Relaxed surfaces of YLiTe4Cd2 (P-3m1)

Miller indices refer to the conventional cell with roughly a = 4.4 Å, c = 14.7 Å. A slab's termination, or an adsorbate's site, needn't be the most stable one. Unless it was free, the lattice is the bulk crystal's, which may come from another functional.

A (0001) slab (4 Cd, 2 Li, 8 Te and 2 Y atoms), relaxed in r2SCAN+rVV10:
16
Lattice="4.446 0 0 0 7.7006 0 0 0 30.1386" pbc="T T F"
Li 0 7.661 8.539
Te 0 2.551 9.317
Te 2.223 6.374 9.431
Cd 2.223 1.335 10.559
Cd 0 5.01 10.625
Te 2.223 1.289 13.372
Te 0 5.13 13.4
Y 0 0.024 15.055
Y 2.223 3.826 15.084
Te 2.223 6.421 16.738
Te 0 2.561 16.767
Cd 2.223 6.541 19.513
Cd 0 2.516 19.58
Te 0 5.177 20.707
Te 2.223 1.299 20.822
Li 2.223 3.89 21.6

A (0001) slab (2 Cd, 1 Li, 4 Te and 1 Y atoms), relaxed in r2SCAN+rVV10 with the first 3 atoms held:
8
Lattice="4.446 0 0 -2.223 3.8503 0 0 0 28.4001" pbc="T T F"
Te 2.223 1.283 13.386
Y 0 0 15.069
Te 0 2.567 16.753
Li 0 0 8.323
Te 0 2.567 9.16
Cd 2.223 1.283 10.684
Cd 0 2.567 19.729
Te 2.223 1.283 20.731
